Relaxed structures from a DFT study of the (112) twin boundary in C54 TiSi2

They can include metastable forms and reference structures, such as a clean host or a free molecule. Learned potentials proposed many of the starting structures, and made any amorphous part.

One form of the boundary (80 Si and 40 Ti atoms), relaxed in r2SCAN:
120
Lattice="4.7576 0 0 0.0427 11.8711 0 0 0 29.9454" pbc="T T T"
Si 2.255 0.298 0.022
Si 3.385 9.235 0.055
Si 4.397 3.801 0.526
Si 3.184 6.796 0.553
Ti 4.671 1.279 0.983
Ti 1.032 10.171 0.998
Si 2.133 4.762 1.382
Si 0.834 7.629 1.401
Si 2.364 2.124 2.025
Si 3.589 11.112 2.134
Ti 4.263 5.658 2.605
Ti 3.082 8.62 2.561
Si 1.323 0.132 2.818
Si 0.189 3.09 2.8
Si 1.788 4.816 3.704
Si 0.63 7.696 3.741
Ti 3.762 1.217 4.047
Ti 0.291 10.179 4.153
Si 2.902 6.804 4.57
Si 3.818 3.814 4.705
Si 2.762 9.246 5.067
Si 1.455 0.364 5.186
Ti 1.497 2.888 5.511
Ti 0.43 5.808 5.624
Si 0.308 8.307 6.129
Si 3.829 11.296 6.05
Si 3.887 1.862 6.563
Si 2.747 4.839 6.672
Ti 2.732 7.35 7.07
Ti 1.519 10.327 7.058
Si 1.441 0.961 7.597
Si 0.302 3.885 7.558
Si 0.365 6.36 8.098
Si 3.917 9.347 8.095
Ti 3.89 11.853 8.55
Ti 2.698 2.936 8.564
Si 1.49 8.401 9.041
Si 2.682 5.429 9.079
Si 0.32 1.965 9.575
Si 1.539 10.874 9.56
Ti 0.32 4.46 10.048
Ti 3.894 7.443 10.052
Si 2.641 1.025 10.539
Si 3.86 9.94 10.533
Si 1.53 6.467 11.048
Si 2.715 3.492 11.054
Ti 0.28 0.062 11.534
Ti 1.509 8.963 11.529
Si 0.27 2.562 12.004
Si 3.854 5.526 11.997
Si 3.926 7.989 12.543
Si 2.72 10.964 12.545
Ti 2.64 1.587 13.029
Ti 1.504 4.549 13.029
Si 1.508 7.058 13.482
Si 0.278 10.039 13.484
Si 0.248 0.636 14.024
Si 3.91 3.575 13.973
Ti 3.931 6.078 14.469
Ti 2.696 9.053 14.546
Si 1.416 2.636 15.027
Si 2.545 11.573 14.995
Si 1.617 5.075 15.526
Si 0.403 8.071 15.498
Ti 3.769 1.7 15.97
Ti 0.129 10.592 15.956
Si 3.966 4.242 16.374
Si 2.667 7.109 16.355
Si 2.437 9.747 16.997
Si 1.211 0.759 17.107
Ti 1.718 3.251 17.534
Ti 0.538 6.213 17.578
Si 4.611 8.781 17.773
Si 3.477 11.739 17.791
Si 4.17 4.175 18.714
Si 3.012 7.055 18.676
Ti 1.039 10.654 19.019
Ti 4.509 1.692 19.126
Si 1.898 5.067 19.542
Si 0.983 8.058 19.677
Si 2.039 2.625 20.04
Si 3.346 11.507 20.158
Ti 3.304 8.983 20.484
Ti 4.37 6.063 20.597
Si 0.972 0.575 21.023
Si 4.493 3.564 21.102
Si 0.913 10.009 21.536
Si 2.054 7.032 21.644
Ti 3.281 1.545 22.03
Ti 2.068 4.521 22.043
Si 4.498 7.987 22.531
Si 3.359 10.91 22.57
Si 0.883 2.524 23.067
Si 4.435 5.511 23.07
Ti 0.91 0.019 23.522
Ti 2.102 8.935 23.536
Si 3.31 3.47 24.014
Si 2.118 6.442 24.051
Si 3.262 0.997 24.533
Si 4.48 9.906 24.548
Ti 0.906 4.428 25.025
Ti 4.481 7.411 25.021
Si 0.94 1.931 25.505
Si 2.16 10.846 25.512
Si 3.27 5.404 26.021
Si 2.085 8.379 26.027
Ti 3.292 2.908 26.502
Ti 4.52 11.809 26.507
Si 0.946 6.345 26.97
Si 4.53 9.31 26.977
Si 2.08 0.907 27.518
Si 0.875 3.882 27.515
Ti 3.296 7.322 28.001
Ti 2.16 10.284 28.002
Si 4.523 1.832 28.456
Si 3.292 4.814 28.455
Si 0.89 8.296 28.946
Si 4.552 11.236 28.997
Ti 0.869 5.793 29.442
Ti 2.105 2.818 29.519

One form of the boundary (64 Si and 32 Ti atoms), relaxed in r2SCAN:
96
Lattice="4.7576 0 0 0.0427 11.8711 0 0 0 24.0255" pbc="T T T"
Ti 0.303 2.951 0.232
Ti 1.547 11.844 0.244
Si 2.716 6.364 0.75
Si 1.576 9.335 0.685
Si 3.843 0.944 1.177
Si 2.613 3.931 1.266
Ti 3.971 10.32 1.661
Ti 0.326 7.368 1.758
Si 1.53 1.885 2.24
Si 0.287 4.837 2.152
Si 2.742 8.309 2.668
Si 1.678 11.288 2.74
Ti 3.833 2.795 3.144
Ti 2.617 5.767 3.279
Si 0.483 9.302 3.526
Si 4.125 0.324 3.559
Si 0.21 6.832 4.33
Si 0.284 4.493 4.538
Ti 1.832 1.274 4.746
Ti 3.028 10.189 4.708
Si 2.407 7.634 4.996
Si 2.452 3.744 5.184
Si 0.774 9.375 5.821
Si 4.349 0.253 5.904
Ti 4.578 2.779 6.348
Ti 3.514 5.752 6.328
Si 2.004 11.28 6.763
Si 3.346 8.242 6.996
Si 1.099 4.825 7.239
Si 2.171 1.849 7.264
Ti 0.928 7.31 7.692
Ti 4.435 10.309 7.83
Si 4.423 0.927 8.326
Si 3.33 3.852 8.271
Si 3.354 6.306 8.812
Si 2.08 9.31 8.799
Ti 0.94 2.927 9.239
Ti 2.117 11.811 9.256
Si 0.91 5.416 9.722
Si 4.478 8.356 9.748
Si 3.297 1.944 10.28
Si 4.535 10.83 10.3
Ti 3.293 4.44 10.763
Ti 2.144 7.392 10.782
Si 0.859 1.012 11.209
Si 2.102 9.896 11.239
Si 0.928 3.481 11.745
Si 4.555 6.411 11.736
Ti 4.497 8.921 12.244
Ti 3.253 0.027 12.256
Si 3.224 2.536 12.698
Si 2.084 5.507 12.763
Si 0.957 10.927 13.189
Si 2.187 7.94 13.279
Ti 0.83 1.551 13.674
Ti 4.474 4.503 13.771
Si 4.514 7.034 14.165
Si 3.27 9.986 14.253
Si 2.058 3.562 14.681
Si 3.123 0.583 14.753
Ti 0.968 9.076 15.157
Ti 2.183 6.104 15.291
Si 4.318 2.569 15.539
Si 0.675 11.548 15.571
Si 4.59 5.039 16.342
Si 4.516 7.378 16.55
Ti 1.773 1.682 16.721
Ti 2.968 10.597 16.759
Si 2.394 4.238 17.009
Si 2.348 8.127 17.197
Si 4.026 2.496 17.834
Si 0.452 11.618 17.917
Ti 1.286 6.119 18.341
Ti 0.222 9.092 18.361
Si 2.797 0.592 18.776
Si 1.454 3.63 19.009
Si 3.702 7.047 19.252
Si 2.63 10.022 19.277
Ti 3.872 4.561 19.705
Ti 0.365 1.562 19.842
Si 1.471 8.019 20.284
Si 0.377 10.944 20.339
Si 2.72 2.561 20.812
Si 1.446 5.565 20.824
Ti 2.683 0.06 21.269
Ti 3.86 8.944 21.252
Si 3.89 6.455 21.735
Si 0.322 3.515 21.76
Si 0.265 1.041 22.313
Si 1.504 9.927 22.293
Ti 2.656 4.48 22.794
Ti 1.507 7.431 22.775
Si 3.941 10.859 23.221
Si 2.698 1.976 23.252
Si 0.245 5.46 23.749
Si 3.872 8.39 23.757

One form of the boundary (128 Si and 64 Ti atoms), relaxed in r2SCAN:
192
Lattice="9.5151 0 0 -4.7148 11.8711 0 0 0 23.9923" pbc="T T T"
Ti 6.345 1.449 0.427
Ti 1.584 1.451 0.429
Ti -1.988 10.375 0.441
Ti 2.77 10.37 0.449
Si -0.742 4.873 0.868
Si 4.009 4.863 0.907
Si -1.955 7.862 0.884
Si 2.8 7.871 0.905
Si -0.8 2.409 1.426
Si 3.953 2.391 1.448
Si -4.382 11.349 1.368
Si 0.353 11.361 1.411
Ti 6.379 5.833 1.906
Ti 1.609 5.86 1.918
Ti 0.396 8.854 1.915
Ti 5.155 8.852 1.916
Si 6.407 3.33 2.348
Si 2.761 0.388 2.447
Si 7.538 0.404 2.428
Si 1.663 3.347 2.393
Si -0.776 6.827 2.844
Si 3.953 6.816 2.856
Si -1.981 9.804 2.884
Si 2.672 9.819 2.937
Ti -0.72 4.35 3.333
Ti 4.061 4.31 3.407
Ti 0.383 1.437 3.505
Ti 5.172 1.37 3.477
Si 6.462 7.569 3.761
Si 0.402 10.735 3.831
Si 4.938 10.86 3.793
Si 1.612 7.795 3.927
Si 2.819 2.298 4.415
Si 7.504 2.392 4.362
Si 6.455 5.229 4.441
Si 1.772 5.365 4.407
Ti 3.906 8.705 4.818
Ti -0.831 8.699 4.851
Ti -1.99 11.655 4.947
Ti 2.652 11.702 4.959
Si -3.257 9.441 5.131
Si 0.593 3.444 5.232
Si -0.543 6.218 5.246
Si 4.207 6.214 5.241
Si 5.325 3.222 5.338
Si 0.118 10.555 6.242
Si 8.781 1.61 6.281
Si 4.607 10.735 6.282
Ti -1.666 4.231 6.414
Ti 3.023 4.249 6.416
Ti 1.887 7.157 6.433
Ti 6.639 7.19 6.409
Si 5.544 0.917 6.695
Si 2.083 1.648 6.656
Si 2.338 9.632 6.776
Si -2.406 9.66 7.236
Si 5.596 3.369 7.586
Si 0.76 3.527 7.555
Si -0.38 6.205 7.586
Si 4.379 6.234 7.58
Ti -0.203 8.728 8.019
Ti 4.539 8.77 7.979
Ti -1.359 11.768 8.02
Ti 3.187 11.783 8.006
Si 7.874 2.437 8.431
Si 6.704 5.372 8.43
Si 1.985 5.392 8.462
Si 3.254 2.39 8.552
Si 2.131 7.836 8.938
Si -3.849 10.865 8.893
Si -2.631 7.779 8.978
Si 0.965 10.77 8.964
Ti 0.8 1.457 9.331
Ti 5.582 1.405 9.364
Ti -0.414 4.398 9.511
Ti 4.37 4.415 9.493
Si -1.488 9.835 9.942
Si 3.25 9.854 9.917
Si -0.379 6.885 9.995
Si 4.374 6.909 9.991
Si 3.215 0.439 10.47
Si 7.988 0.449 10.463
Si 2.017 3.408 10.453
Si 6.784 3.394 10.474
Ti 2.029 5.92 10.946
Ti 6.781 5.914 10.931
Ti 0.868 8.892 10.929
Ti 5.625 8.914 10.911
Si -0.386 2.483 11.405
Si 4.371 2.468 11.408
Si -3.92 11.4 11.388
Si 0.824 11.388 11.399
Si -1.516 7.923 11.942
Si -0.311 4.938 11.981
Si 4.434 4.941 11.964
Si 3.235 7.932 11.953
Ti 2.03 1.501 12.445
Ti 6.788 1.496 12.437
Ti -1.545 10.422 12.423
Ti 3.217 10.42 12.425
Si 2 4.001 12.901
Si 6.755 4.009 12.88
Si 0.792 7.009 12.903
Si 5.543 6.998 12.865
Si 4.447 0.511 13.407
Si 9.182 0.522 13.364
Si 0.847 9.48 13.445
Si 5.601 9.462 13.422
Ti -0.355 3.019 13.912
Ti 4.405 3.017 13.911
Ti -1.579 6.038 13.902
Ti 3.191 6.012 13.914
Si -1.607 8.541 14.344
Si 3.137 8.525 14.389
Si -2.737 11.467 14.424
Si 2.039 11.483 14.443
Si 5.576 5.044 14.841
Si 2.128 2.052 14.933
Si 6.781 2.067 14.88
Si 0.848 5.056 14.852
Ti 5.52 7.521 15.329
Ti 0.739 7.561 15.403
Ti 4.417 10.434 15.501
Ti -0.371 10.501 15.473
Si -0.138 1.011 15.789
Si 4.398 1.136 15.827
Si -1.661 4.302 15.757
Si 3.188 4.076 15.924
Si 3.028 6.506 16.403
Si -1.655 6.643 16.438
Si -2.704 9.479 16.358
Si 1.981 9.573 16.411
Ti 0.894 3.166 16.814
Ti 5.631 3.173 16.847
Ti 6.791 0.216 16.943
Ti 2.148 0.169 16.955
Si 8.057 2.43 17.127
Si 0.594 5.657 17.237
Si 5.343 5.653 17.242
Si 4.207 8.427 17.228
Si -0.524 8.649 17.334
Si 4.682 1.316 18.238
Si 0.193 1.136 18.279
Si -3.981 10.261 18.277
Ti -1.839 4.682 18.405
Ti 2.913 4.714 18.429
Ti 1.777 7.622 18.413
Ti 6.467 7.64 18.411
Si 2.717 10.223 18.652
Si -0.743 10.954 18.691
Si 2.462 2.239 18.773
Si 7.206 2.211 19.232
Si 0.421 5.637 19.576
Si 5.18 5.666 19.582
Si 4.04 8.345 19.551
Si -0.796 8.502 19.582
Ti 1.613 0.088 20.002
Ti 6.159 0.103 20.016
Ti 0.261 3.102 19.975
Ti 5.003 3.144 20.015
Si -1.904 6.499 20.426
Si -3.074 9.434 20.427
Si 2.815 6.479 20.458
Si 1.547 9.481 20.548
Si 8.649 1.006 20.889
Si 2.669 4.036 20.935
Si 3.835 1.101 20.96
Si 7.431 4.092 20.974
Ti 4 10.414 21.327
Ti -0.782 10.466 21.36
Ti 0.43 7.456 21.489
Ti 5.214 7.473 21.507
Si 1.551 2.017 21.913
Si 6.289 2.037 21.939
Si 0.427 4.962 21.987
Si 5.179 4.986 21.991
Si 2.784 8.463 22.45
Si -1.984 8.477 22.47
Si -3.187 11.422 22.459
Si 1.586 11.432 22.466
Ti -0.824 2.957 22.907
Ti 3.933 2.979 22.925
Ti -1.98 5.957 22.927
Ti 2.771 5.952 22.943
Si 3.976 0.483 23.396
Si 8.72 0.471 23.384
Si 0.43 9.403 23.404
Si 5.187 9.388 23.401
Si 1.565 3.939 23.949
Si 6.316 3.948 23.938
Si 0.367 6.931 23.96
Si 5.111 6.933 23.977

One form of the boundary (64 Si and 32 Ti atoms), relaxed in r2SCAN:
96
Lattice="4.7576 0 0 0.0427 11.8711 0 0 0 24.111" pbc="T T T"
Ti 3.328 10.385 0.235
Ti 2.128 1.478 0.259
Si 4.54 4.912 0.725
Si 3.371 7.877 0.706
Si 0.942 11.352 1.219
Si 4.462 2.453 1.29
Ti 1.001 8.849 1.731
Ti 2.131 5.894 1.753
Si 3.334 0.423 2.214
Si 2.117 3.379 2.228
Si 4.491 6.863 2.684
Si 3.403 9.78 2.714
Ti 4.43 4.373 3.213
Ti 0.923 1.389 3.313
Si 1.108 10.749 3.597
Si 2.251 7.751 3.705
Si 3.186 2.375 4.306
Si 1.977 5.356 4.273
Ti 4.713 8.776 4.685
Ti 3.522 11.741 4.653
Si 0.933 3.315 5.096
Si 4.407 6.216 5.112
Si 2.556 9.598 5.448
Si 1.105 11.842 5.782
Ti 3.056 4.234 6.335
Ti 1.819 7.225 6.284
Si 3.923 1.562 6.514
Si 1.145 9.627 7.188
Si 0.584 3.337 7.407
Si 4.117 6.289 7.471
Ti 2.668 11.621 7.826
Ti 3.716 8.792 7.859
Si 1.646 5.365 8.278
Si 2.637 2.358 8.367
Si 1.495 7.775 8.88
Si 0.169 10.817 8.921
Ti 0.294 1.432 9.222
Ti 3.961 4.375 9.324
Si 3.827 6.865 9.866
Si 2.583 9.82 9.86
Si 2.662 0.422 10.307
Si 1.544 3.386 10.356
Ti 1.488 5.891 10.803
Ti 0.278 8.876 10.844
Si 3.841 2.442 11.277
Si 0.285 11.361 11.341
Si 3.887 4.919 11.82
Si 2.688 7.886 11.855
Ti 1.472 1.486 12.29
Ti 2.672 10.393 12.314
Si 1.429 3.994 12.762
Si 0.26 6.959 12.781
Si 3.858 0.519 13.275
Si 0.339 9.418 13.345
Ti 3.799 3.022 13.786
Ti 2.669 5.977 13.808
Si 2.683 8.492 14.284
Si 1.466 11.448 14.27
Si 0.309 5.008 14.74
Si 1.397 2.091 14.77
Ti 0.371 7.498 15.269
Ti 3.878 10.483 15.368
Si 3.692 1.123 15.652
Si 2.549 4.12 15.761
Si 2.823 6.515 16.329
Si 1.614 9.496 16.362
Ti 1.278 0.13 16.709
Ti 0.087 3.095 16.74
Si 0.393 5.655 17.167
Si 3.868 8.556 17.151
Si 2.244 2.273 17.503
Si 3.696 0.029 17.837
Ti 2.981 4.646 18.34
Ti 1.745 7.637 18.39
Si 0.877 10.309 18.569
Si 3.655 2.245 19.243
Si 0.683 5.582 19.527
Si 4.216 8.534 19.462
Ti 2.132 0.25 19.881
Ti 1.084 3.079 19.914
Si 3.154 6.506 20.333
Si 2.163 9.513 20.423
Si 3.305 4.096 20.936
Si 4.631 1.054 20.977
Ti 4.506 10.439 21.278
Ti 0.84 7.496 21.38
Si 2.217 2.051 21.916
Si 0.973 5.006 21.921
Si 3.256 8.485 22.412
Si 2.138 11.449 22.362
Ti 4.522 2.996 22.9
Ti 3.312 5.98 22.858
Si 0.959 9.429 23.333
Si 4.515 0.51 23.396
Si 2.113 3.986 23.911
Si 0.913 6.952 23.876

The cleaved cell (80 Si and 40 Ti atoms), relaxed in r2SCAN:
120
Lattice="4.7576 0 0 0.0427 11.8711 0 0 0 42.9454" pbc="T T F"
Si 0.3 8.321 6.232
Ti 2.715 8.658 7.192
Si 0.262 3.223 7.253
Ti 4.117 5.78 7.289
Si 1.589 1.324 7.61
Si 2.789 11.082 7.726
Si 1.79 4.895 8.048
Si 0.519 7.715 8.417
Ti 0.367 10.266 8.559
Ti 3.949 1.266 8.69
Si 3.744 3.847 9.148
Si 2.779 6.855 9.161
Si 2.773 9.278 9.678
Si 1.563 0.307 9.77
Ti 1.497 2.886 9.953
Ti 0.374 5.833 10.124
Si 3.938 11.268 10.623
Si 0.321 8.364 10.712
Si 3.919 1.896 11.133
Si 2.74 4.855 11.173
Ti 2.745 7.384 11.651
Ti 1.583 10.347 11.662
Si 1.48 0.977 12.147
Si 0.317 3.911 12.061
Si 0.392 6.386 12.627
Si 3.947 9.375 12.684
Ti 3.889 0.001 13.108
Ti 2.722 2.966 13.106
Si 2.691 5.461 13.602
Si 1.519 8.427 13.613
Si 0.347 1.996 14.116
Si 1.575 10.9 14.133
Ti 0.339 4.485 14.571
Ti 3.921 7.461 14.6
Si 2.672 1.054 15.09
Si 3.898 9.959 15.109
Si 2.738 3.522 15.594
Si 1.564 6.478 15.597
Ti 0.31 0.092 16.088
Ti 1.54 8.984 16.09
Si 0.3 2.592 16.548
Si 3.882 5.549 16.541
Si 3.958 8.01 17.093
Si 2.749 10.99 17.1
Ti 2.667 1.614 17.576
Ti 1.534 4.572 17.574
Si 1.537 7.079 18.031
Si 0.305 10.065 18.036
Si 3.942 3.599 18.517
Si 0.276 0.663 18.571
Ti 3.962 6.099 19.018
Ti 2.723 9.076 19.093
Si 2.573 11.597 19.548
Si 1.446 2.659 19.575
Si 0.431 8.093 20.045
Si 1.646 5.097 20.071
Ti 3.797 1.722 20.52
Ti 0.157 10.616 20.507
Si 3.994 4.264 20.918
Si 2.694 7.133 20.902
Si 2.464 9.764 21.546
Si 1.241 0.785 21.649
Ti 1.746 3.271 22.081
Ti 0.563 6.236 22.119
Si 4.639 8.802 22.32
Si 3.499 11.761 22.335
Si 3.042 7.075 23.223
Si 4.198 4.197 23.256
Ti 1.066 10.67 23.566
Ti 4.536 1.708 23.671
Si 1.924 5.089 24.087
Si 1.007 8.076 24.224
Si 2.064 2.646 24.587
Si 3.376 11.522 24.702
Ti 3.33 9.001 25.034
Ti 4.394 6.084 25.146
Si 1.001 0.589 25.571
Si 4.51 3.587 25.642
Si 0.942 10.021 26.088
Si 2.079 7.056 26.186
Ti 3.308 1.561 26.57
Ti 2.09 4.544 26.584
Si 4.521 8.005 27.086
Si 3.389 10.919 27.114
Si 0.909 2.541 27.589
Si 4.455 5.526 27.613
Ti 0.933 0.033 28.07
Ti 2.126 8.948 28.099
Si 3.327 3.484 28.55
Si 2.122 6.463 28.582
Si 3.276 1.01 29.064
Si 4.496 9.921 29.101
Ti 0.914 4.455 29.578
Ti 4.505 7.428 29.577
Si 0.937 1.957 30.001
Si 2.19 10.833 30.053
Si 3.267 5.433 30.512
Si 2.111 8.362 30.61
Ti 3.322 2.928 31.042
Ti 4.543 11.829 31.039
Si 4.564 9.298 31.545
Si 0.935 6.354 31.551
Si 2.074 0.925 31.94
Si 0.893 3.877 32.07
Ti 2.199 10.274 32.558
Ti 3.291 7.331 32.675
Si 3.307 4.791 32.852
Si 4.553 1.852 33.019
Si 4.605 11.272 33.513
Si 0.815 8.308 33.556
Ti 0.945 5.765 34.005
Ti 2.133 2.858 34.105
Si 2.279 0.322 34.229
Si 3.636 9.46 34.724
Si 4.516 3.659 34.989
Si 3.275 5.74 35.014
Ti 1.25 10.251 35.377
Ti 4.376 1.219 35.531
Si 1.966 0.745 36.51
Si 1.225 2.969 36.713

The cleaved cell (80 Si and 40 Ti atoms), relaxed in r2SCAN:
120
Lattice="4.7576 0 0 0.0427 11.8711 0 0 0 42.9454" pbc="T T F"
Ti 3.946 1.23 6.862
Ti 0.716 10.076 7.032
Si 3.959 3.667 7.173
Si 2.606 5.645 7.25
Si 3.098 9.535 7.521
Si 1.589 0.453 7.64
Ti 1.497 2.931 8.182
Ti 0.29 5.765 8.265
Si 0.174 8.283 8.773
Si 4.054 11.331 8.756
Si 3.904 1.912 9.248
Si 2.712 4.801 9.43
Ti 2.646 7.348 9.591
Ti 1.606 10.317 9.666
Si 1.481 0.959 10.164
Si 0.27 3.892 10.217
Si 0.317 6.356 10.728
Si 3.921 9.315 10.74
Ti 2.702 2.937 11.225
Ti 3.913 11.843 11.218
Si 1.493 8.372 11.657
Si 2.642 5.445 11.768
Si 0.347 1.955 12.224
Si 1.553 10.857 12.184
Ti 0.294 4.465 12.693
Ti 3.889 7.439 12.7
Si 2.646 1.018 13.189
Si 3.854 9.934 13.18
Si 2.703 3.487 13.713
Si 1.505 6.466 13.712
Ti 0.288 0.052 14.174
Ti 1.505 8.96 14.157
Si 0.265 2.555 14.646
Si 3.838 5.524 14.652
Si 3.921 7.984 15.189
Si 2.727 10.95 15.196
Ti 2.632 1.581 15.677
Ti 1.495 4.545 15.68
Si 1.506 7.055 16.139
Si 0.279 10.03 16.124
Si 3.904 3.57 16.617
Si 0.243 0.629 16.665
Ti 3.927 6.072 17.12
Ti 2.694 9.047 17.193
Si 2.537 11.564 17.642
Si 1.411 2.63 17.672
Si 0.398 8.064 18.15
Si 1.613 5.067 18.175
Ti 3.762 1.69 18.615
Ti 0.121 10.584 18.598
Si 3.96 4.234 19.018
Si 2.663 7.104 19.006
Si 2.422 9.738 19.644
Si 1.202 0.748 19.752
Ti 1.716 3.238 20.18
Ti 0.532 6.205 20.223
Si 4.601 8.775 20.422
Si 3.467 11.732 20.435
Si 3.01 7.042 21.327
Si 4.169 4.163 21.357
Ti 1.031 10.645 21.666
Ti 4.504 1.678 21.771
Si 1.896 5.053 22.189
Si 0.979 8.046 22.321
Si 2.034 2.612 22.687
Si 3.341 11.496 22.804
Ti 3.299 8.97 23.127
Ti 4.368 6.051 23.245
Si 0.964 0.564 23.672
Si 4.488 3.55 23.746
Si 0.907 9.996 24.179
Si 2.046 7.021 24.288
Ti 3.274 1.533 24.681
Ti 2.062 4.509 24.692
Si 4.492 7.976 25.18
Si 3.35 10.903 25.219
Si 0.873 2.512 25.712
Si 4.43 5.499 25.716
Ti 0.902 0.005 26.166
Ti 2.092 8.926 26.179
Si 3.311 3.451 26.663
Si 2.12 6.43 26.693
Si 3.253 0.983 27.182
Si 4.471 9.896 27.19
Ti 0.906 4.415 27.662
Ti 4.478 7.4 27.67
Si 0.932 1.907 28.15
Si 2.138 10.839 28.161
Si 3.27 5.383 28.653
Si 2.074 8.371 28.662
Ti 3.281 2.885 29.157
Ti 4.488 11.801 29.179
Si 0.963 6.317 29.61
Si 4.507 9.312 29.613
Si 0.875 3.848 30.129
Si 2.032 0.903 30.167
Ti 3.308 7.298 30.606
Ti 2.135 10.274 30.64
Si 4.494 1.807 31.148
Si 3.318 4.795 31.087
Si 0.888 8.271 31.544
Si 4.481 11.203 31.681
Ti 2.087 2.818 32.099
Ti 0.955 5.754 32.104
Si 3.356 9.135 32.577
Si 2.067 0.342 32.67
Si 4.478 3.789 33.033
Si 3.28 6.662 33.075
Ti 4.491 1.289 33.676
Ti 0.914 10.141 33.707
Si 1.032 7.601 33.867
Si 2.118 4.715 34.24
Si 3.341 10.98 34.459
Si 2.057 2.255 34.575
Ti 3.32 8.509 35.047
Ti 4.507 5.795 35.116
Si 4.12 3.332 35.354
Si 1.461 0.167 35.511
Si 2.158 6.323 36.084
Si 0.878 8.323 36.082
